Relaxed surfaces of K2Cd3Te4 (P-3m1)

Miller indices refer to the conventional cell with roughly a = 9.3 Å, c = 8.4 Å. A slab's termination, or an adsorbate's site, needn't be the most stable one. Unless it was free, the lattice is the bulk crystal's, which may come from another functional.

A (02-21) slab (18 Cd, 12 K and 24 Te atoms), relaxed in r2SCAN+rVV10:
54
Lattice="9.3434 0 0 4.6717 18.435 0 0 0 24.9948" pbc="T T F"
Te 9.343 4.238 8.494
Cd 2.2 5.925 8.622
Cd 7.142 5.925 8.622
K 9.344 10.982 8.633
Te 7.174 13.752 8.645
Te 11.511 13.753 8.646
Cd 4.671 14.836 8.565
Te 4.671 4.57 8.682
K 2.449 1.833 8.759
K 6.895 1.833 8.759
K 4.671 11.123 8.8
Te 4.672 17.622 9.029
Te 2.352 8.579 9.099
Te 6.993 8.578 9.099
Te 9.344 17.79 9.054
Cd 7.165 16.382 10.013
Cd 11.523 16.383 10.014
Cd 4.672 7.308 10.104
Cd 9.343 3.899 11.393
Cd 7.053 13.208 11.453
Cd 11.633 13.209 11.454
Te 9.343 11.679 12.104
Te 2.424 2.659 12.186
Te 6.918 2.66 12.187
Te 4.671 11.911 12.378
K 0 0 12.497
K 4.672 0 12.497
K 2.336 9.218 12.497
K 7.008 9.218 12.497
Te 9.344 6.524 12.617
Te 7.097 15.775 12.808
Te 11.591 15.776 12.808
Te 4.672 6.756 12.891
Cd 2.382 5.226 13.541
Cd 6.963 5.227 13.542
Cd 4.672 14.536 13.602
Cd 9.343 11.127 14.891
Cd 2.492 2.052 14.981
Cd 6.85 2.053 14.981
Te 4.671 0.645 15.941
Te 7.022 9.857 15.896
Te 11.663 9.856 15.896
Te 9.343 0.813 15.966
K 9.344 7.312 16.195
K 7.12 16.602 16.236
K 11.566 16.602 16.236
Te 2.504 4.682 16.349
Te 6.841 4.683 16.349
Te 9.344 13.866 16.313
Cd 9.344 3.599 16.43
K 4.671 7.453 16.362
Cd 6.873 12.51 16.373
Cd 11.815 12.51 16.373
Te 4.672 14.197 16.501

A (01-11) slab (12 Cd, 8 K and 16 Te atoms), relaxed in r2SCAN+rVV10 with the first 8 atoms held:
36
Lattice="9.3434 0 0 4.6717 11.5788 0 0 0 27.1356" pbc="T T F"
Te 2.418 3.301 12.957
Te 6.926 3.301 12.957
Cd 9.343 1.829 13.353
K 4.672 5.924 13.568
K 9.343 5.924 13.568
Cd 9.343 10.02 13.782
Te 6.926 8.547 14.179
Te 11.761 8.547 14.179
K 9.343 0.275 7.929
Te 2.504 2.613 8.419
Te 6.839 2.613 8.419
Cd 9.343 3.695 8.757
Te 9.343 6.235 9.991
Te 4.672 6.397 10.039
Cd 2.503 4.725 10.472
Cd 6.841 4.725 10.472
K 6.97 8.716 10.763
K 11.716 8.716 10.763
Cd 2.447 1.247 10.922
Cd 6.897 1.247 10.922
Te 9.343 11.096 11.122
Te 4.672 11.31 11.357
Te 4.672 0.494 15.789
Te 9.343 0.694 16.011
Cd 6.974 10.56 16.262
Cd 11.712 10.56 16.262
K 2.399 3.094 16.39
K 6.944 3.094 16.39
Cd 6.84 7.075 16.628
Cd 11.847 7.075 16.628
Te 4.672 5.406 17.05
Te 9.343 5.685 17.237
Cd 9.343 8.323 18.475
Te 6.774 9.132 18.721
Te 11.913 9.132 18.721
K 9.343 0.075 19.398

A (10-10) slab (12 Cd, 8 K and 16 Te atoms), relaxed in r2SCAN+rVV10:
36
Lattice="8.2821 0 0 0 9.3434 0 0 0 31.7432" pbc="T T F"
K 0.081 7.059 7.852
Te 6.343 4.663 8.93
Te 6.001 9.342 9.017
Cd 3.383 9.338 10.016
Te 2.407 2.51 10.412
Cd 5.389 2.531 10.395
Cd 5.388 6.805 10.379
Te 2.364 6.831 10.454
K 8.278 0.041 11.771
K 8.272 4.64 11.806
Cd 3.146 2.394 13.161
Te 6.028 2.408 13.209
Cd 3.148 6.933 13.235
Te 6.013 6.941 13.189
Te 2.308 0.002 14.536
Cd 5.206 0.003 14.499
Te 2.115 4.653 14.556
K 0.002 2.327 15.888
K 8.281 6.999 15.855
Cd 3.076 4.675 17.244
Te 5.975 4.673 17.207
Te 6.167 9.325 17.187
Cd 5.134 2.261 18.508
Te 2.254 7.08 18.535
Te 2.269 2.269 18.554
Cd 5.136 7.065 18.582
K 0.01 9.311 19.938
K 0.004 4.712 19.973
Te 5.918 2.159 21.289
Cd 2.893 7.203 21.348
Te 5.875 7.181 21.331
Cd 2.895 2.133 21.364
Cd 4.9 4.666 21.727
Te 2.281 4.67 22.726
Te 1.939 9.335 22.813
K 8.201 2.387 23.891

A (0001) slab (12 Cd, 8 K and 16 Te atoms), relaxed in r2SCAN+rVV10:
36
Lattice="9.3434 0 0 -4.6717 8.0916 0 0 0 30.0008" pbc="T T F"
Cd 2.171 1.253 8.183
Cd 7.173 1.253 8.183
Cd 4.672 5.585 8.183
Te 4.672 2.697 8.42
Te 0 2.888 8.445
Te -2.171 6.648 8.445
Te 2.171 6.648 8.445
K 4.672 0.01 10.824
K 2.345 4.041 10.824
K 6.999 4.041 10.824
K 0 0 10.969
Te 0 5.394 12.932
Te 2.424 1.399 13.172
Te 6.919 1.399 13.172
Te 4.672 5.293 13.172
Cd 0 2.723 13.933
Cd -2.314 6.73 13.933
Cd 2.314 6.73 13.933
Cd 2.358 1.361 16.068
Cd 6.985 1.361 16.068
Cd 4.672 5.369 16.068
Te 0 2.799 16.829
Te -2.248 6.692 16.829
Te 2.248 6.692 16.829
Te 4.672 2.697 17.069
K 0 0 19.032
K -2.327 4.051 19.177
K 2.327 4.051 19.177
K 0 8.081 19.177
Te 2.501 1.444 21.556
Te 6.842 1.444 21.556
Te 4.672 5.204 21.556
Te 0 5.394 21.581
Cd 0 2.506 21.818
Cd -2.501 6.838 21.818
Cd 2.501 6.838 21.818
